Relaxed surfaces of TlAu2Bi4 (P42/mnm)

Miller indices refer to the conventional cell with roughly a = 9.3 Å, c = 4.5 Å. A slab's termination, or an adsorbate's site, needn't be the most stable one. Unless it was free, the lattice is the bulk crystal's, which may come from another functional.

A (100) slab (16 Au, 32 Bi and 8 Tl atoms), relaxed in r2SCAN+rVV10 with the first 30 atoms held:
56
Lattice="9.0222 0 0 0 9.4135 0 0 0 33.287" pbc="T T F"
Bi 2.256 2.952 11.937
Bi 6.767 2.952 11.937
Tl 0 0 12.675
Tl 4.511 0 12.675
Bi 2.256 6.461 13.414
Bi 6.767 6.461 13.414
Bi 0 3.968 14.43
Bi 4.511 3.968 14.43
Au 2.256 2.017 14.693
Au 6.767 2.017 14.693
Au 0 6.724 15.365
Au 4.511 6.724 15.365
Bi 2.256 8.675 15.628
Bi 6.767 8.675 15.628
Bi 0 1.754 16.643
Bi 4.511 1.754 16.643
Tl 2.256 4.707 17.382
Tl 6.767 4.707 17.382
Bi 0 7.659 18.121
Bi 4.511 7.659 18.121
Bi 2.256 0.739 19.136
Bi 6.767 0.739 19.136
Au 0 2.689 19.399
Au 4.511 2.689 19.399
Au 2.256 7.396 20.071
Au 6.767 7.396 20.071
Bi 0 5.445 20.334
Bi 4.511 5.445 20.334
Bi 2.256 2.952 21.35
Bi 6.767 2.952 21.35
Bi 0 1.14 7.731
Tl 2.237 4.362 8.485
Tl 6.785 4.362 8.485
Bi 0 7.513 8.583
Bi 4.511 7.493 8.565
Bi 2.554 0.675 9.556
Bi 6.468 0.675 9.556
Au 4.511 2.818 9.964
Au 0 2.393 10.226
Au 2.189 7.301 10.407
Au 6.833 7.301 10.407
Bi 4.511 5.608 10.979
Bi 0 5.368 11.086
Tl 0 9.285 21.845
Tl 4.511 9.319 21.759
Bi 2.52 6.346 22.904
Bi 6.502 6.346 22.904
Bi 0 2.998 23.701
Bi 4.511 3.413 23.727
Au 0 7.091 23.856
Au 2.327 1.413 23.951
Au 6.695 1.413 23.951
Au 4.511 7.816 24.398
Bi 1.952 8.473 25.398
Bi 7.07 8.473 25.398
Bi 4.511 1.054 25.801

A (100) slab (8 Au, 16 Bi and 4 Tl atoms), relaxed in r2SCAN+rVV10 with the first 14 atoms held:
28
Lattice="4.5111 0 0 0 9.4135 0 0 0 32.5484" pbc="T T F"
Tl 0 0 11.937
Bi 2.256 6.461 12.675
Bi 0 3.968 13.691
Au 2.256 2.017 13.954
Au 0 6.724 14.626
Bi 2.256 8.675 14.889
Bi 0 1.754 15.905
Tl 2.256 4.707 16.643
Bi 0 7.659 17.382
Bi 2.256 0.739 18.398
Au 0 2.689 18.661
Au 2.256 7.396 19.333
Bi 0 5.445 19.596
Bi 2.256 2.952 20.612
Tl 2.256 4.671 7.911
Bi 0 7.604 7.968
Bi 2.256 0.745 8.536
Au 0 2.029 9.715
Au 2.256 7.611 9.862
Bi 0 5.65 10.298
Bi 2.256 2.994 11.163
Tl 0 0.034 21.049
Bi 2.256 6.377 22.09
Bi 0 3.569 23.064
Au 0 7.6 23.332
Au 2.256 1.709 23.418
Bi 2.256 8.443 24.843
Bi 0 1.3 25.169

A (201) slab (16 Au, 32 Bi and 8 Tl atoms), relaxed in r2SCAN+rVV10 with the first 23 atoms held:
56
Lattice="9.4135 0 0 0 13.039 0 0 0 28.3162" pbc="T T F"
Bi 2.952 4.149 11.412
Bi 7.659 0.257 12.019
Bi 8.675 9.935 12.115
Au 7.396 3.226 12.297
Tl 0 6.243 12.53
Au 2.017 9.26 12.762
Bi 0.739 2.551 12.944
Bi 1.754 12.229 13.041
Bi 6.461 8.337 13.647
Bi 5.445 4.976 13.744
Au 6.724 11.306 13.926
Tl 4.707 1.284 14.158
Au 2.689 4.301 14.391
Bi 3.968 10.631 14.573
Bi 2.952 7.27 14.669
Bi 7.659 3.378 15.275
Bi 8.675 0.018 15.372
Au 7.396 6.347 15.554
Tl 0 9.364 15.787
Au 2.017 12.381 16.019
Bi 0.739 5.672 16.201
Bi 1.754 2.312 16.298
Bi 6.461 11.458 16.904
Bi 5.486 11.619 7.213
Tl 4.687 8.326 8.032
Bi 3.196 0.839 8.179
Au 3.16 11.04 8.617
Bi 8.446 6.563 8.66
Bi 7.729 9.923 8.689
Au 6.873 12.576 9.424
Tl 9.364 3.144 9.62
Bi 0.855 12.506 9.607
Bi 1.598 9.02 9.807
Au 1.426 6.019 9.961
Bi 5.445 1.862 10.355
Bi 6.372 5.173 10.383
Au 6.868 8.06 10.7
Au 2.777 1.073 11.066
Tl 4.835 10.987 11.156
Bi 3.886 7.437 11.274
Bi 5.54 8.212 17.077
Tl 4.543 4.797 17.179
Au 6.73 1.482 17.275
Au 2.437 7.677 17.518
Bi 4.026 0.741 17.924
Bi 3.078 10.48 17.956
Au 7.999 9.583 18.349
Bi 7.783 6.611 18.475
Tl 0.059 12.417 18.698
Bi 8.712 2.934 18.804
Au 2.615 3.048 18.885
Au 6.393 4.44 19.541
Bi 1.678 5.757 19.538
Bi 0.986 9.053 19.656
Bi 6.222 1.683 20.129
Bi 4.017 4.3 20.928

A (210) slab (12 Au, 24 Bi and 6 Tl atoms), relaxed in r2SCAN+rVV10 with the first 16 atoms held:
42
Lattice="4.5111 0 0 0 21.0492 0 0 0 26.7528" pbc="T T F"
Bi 2.256 4.87 11.103
Au 2.256 14.133 11.44
Au 0 3.007 11.74
Bi 0 0.124 12.136
Tl 0 16.839 12.342
Bi 0 12.506 12.547
Au 0 9.622 12.944
Au 2.256 19.546 13.244
Bi 2.256 7.76 13.581
Bi 0 5.076 13.787
Bi 2.256 14.529 14.323
Tl 2.256 2.105 14.447
Bi 2.256 10.73 14.571
Bi 0 20.183 15.107
Bi 2.256 17.499 15.313
Au 2.256 5.713 15.65
Bi 0 19.766 7.364
Bi 0 8.339 7.636
Tl 0 2.267 7.679
Au 2.256 0.211 7.968
Au 0 10.85 8.685
Au 2.256 7.619 9.1
Bi 2.256 16.036 9.322
Au 0 17.773 9.377
Bi 0 13.457 9.604
Bi 2.256 1.852 10.331
Bi 2.256 19.332 10.282
Tl 2.256 10.445 10.545
Bi 0 7.458 10.816
Au 0 15.4 16.042
Bi 0 12.452 16.435
Tl 0 8.377 16.581
Bi 0 4.214 16.974
Au 0 1.286 17.318
Bi 0 17.822 17.548
Au 2.256 10.951 17.574
Bi 2.256 20.555 17.657
Tl 2.256 14.687 18.112
Bi 2.256 6.02 18.468
Bi 2.256 2.362 18.782
Bi 0 11.137 19.462
Bi 2.256 8.955 19.648

A (101) slab (12 Au, 24 Bi and 6 Tl atoms), relaxed in r2SCAN+rVV10 with the first 14 atoms held:
42
Lattice="9.4135 0 0 0 10.4386 0 0 0 25.9062" pbc="T T F"
Tl 0 1.95 11.298
Tl 4.707 7.169 11.298
Bi 5.445 0.367 12.056
Bi 8.675 5.587 12.056
Au 2.017 4.743 12.46
Au 2.689 9.963 12.46
Bi 6.461 3.59 13.013
Bi 7.659 8.81 13.013
Bi 2.952 2.258 13.651
Bi 1.754 7.478 13.651
Au 7.396 1.105 14.204
Au 6.724 6.324 14.204
Bi 0.739 0.262 14.608
Bi 3.968 5.481 14.608
Tl 9.373 0.084 7.693
Tl 4.748 5.303 7.693
Bi 8.547 3.512 7.837
Bi 5.573 8.731 7.837
Bi 6.423 1.592 8.912
Au 1.571 2.542 8.853
Bi 7.697 6.811 8.912
Au 3.135 7.761 8.853
Bi 3.074 0.203 9.559
Bi 1.633 5.422 9.559
Au 6.821 4.299 10.1
Au 7.299 9.518 10.1
Bi 3.928 3.521 10.494
Bi 0.778 8.74 10.494
Tl 0.217 4.061 15.248
Tl 4.49 9.281 15.248
Bi 5.492 2.243 16.183
Bi 8.629 7.462 16.183
Au 2.495 1.756 16.494
Au 2.212 6.975 16.494
Bi 7.778 0.314 17.04
Bi 6.342 5.533 17.04
Au 7.919 3.225 17.545
Au 6.201 8.444 17.545
Bi 3.026 4.449 17.72
Bi 1.68 9.669 17.72
Bi 0.898 2.545 18.742
Bi 3.809 7.765 18.742

A (100) slab (8 Au, 16 Bi and 4 Tl atoms), relaxed in r2SCAN with the first 10 atoms held:
28
Lattice="9.1145 0 0 0 9.4705 0 0 0 23.9305" pbc="T T F"
Au 0 6.781 10.663
Au 4.557 6.781 10.663
Bi 2.279 8.727 10.937
Bi 6.836 8.727 10.937
Bi 0 1.771 11.965
Bi 4.557 1.771 11.965
Tl 2.279 4.735 12.709
Tl 6.836 4.735 12.709
Bi 0 7.699 13.452
Bi 4.557 7.699 13.452
Bi 2.279 3.781 7.726
Tl 4.578 0.234 8.315
Tl 9.094 0.234 8.315
Bi 2.279 6.864 8.554
Bi 6.836 6.593 8.751
Bi 4.769 4.039 9.635
Bi 8.902 4.039 9.635
Au 2.279 1.833 9.709
Au 6.836 1.91 9.666
Bi 2.279 1.533 14.201
Bi 6.836 1.022 14.337
Au 4.639 3.164 14.621
Au 9.033 3.164 14.621
Au 2.279 6.714 14.81
Au 6.836 6.73 14.882
Bi 0.031 5.585 16.069
Bi 4.526 5.585 16.069
Bi 6.836 3.215 16.425

A (100) slab (8 Au, 16 Bi and 4 Tl atoms), relaxed in r2SCAN with the first 15 atoms held:
28
Lattice="9.1145 0 0 0 9.4705 0 0 0 23.9305" pbc="T T F"
Bi 6.836 3.215 6.255
Bi 0.031 5.585 6.611
Bi 4.526 5.585 6.611
Au 6.836 6.73 7.799
Au 2.279 6.714 7.871
Au 4.639 3.164 8.059
Au 9.033 3.164 8.059
Bi 6.836 1.022 8.344
Bi 2.279 1.533 8.479
Bi 0 7.699 9.228
Bi 4.557 7.699 9.228
Tl 2.279 4.735 9.972
Tl 6.836 4.735 9.972
Bi 0 1.771 10.715
Bi 4.557 1.771 10.715
Bi 2.277 8.731 11.543
Bi 6.837 8.65 11.795
Au 0.031 6.91 12.28
Au 4.529 6.896 12.251
Au 2.284 1.756 12.953
Au 6.839 1.847 13.035
Bi 4.816 4.026 13.068
Bi 8.863 4.029 13.07
Bi 6.83 6.532 14.049
Bi 2.291 6.797 14.072
Tl 0.022 0.228 14.375
Tl 4.544 0.227 14.374
Bi 2.285 3.721 14.925
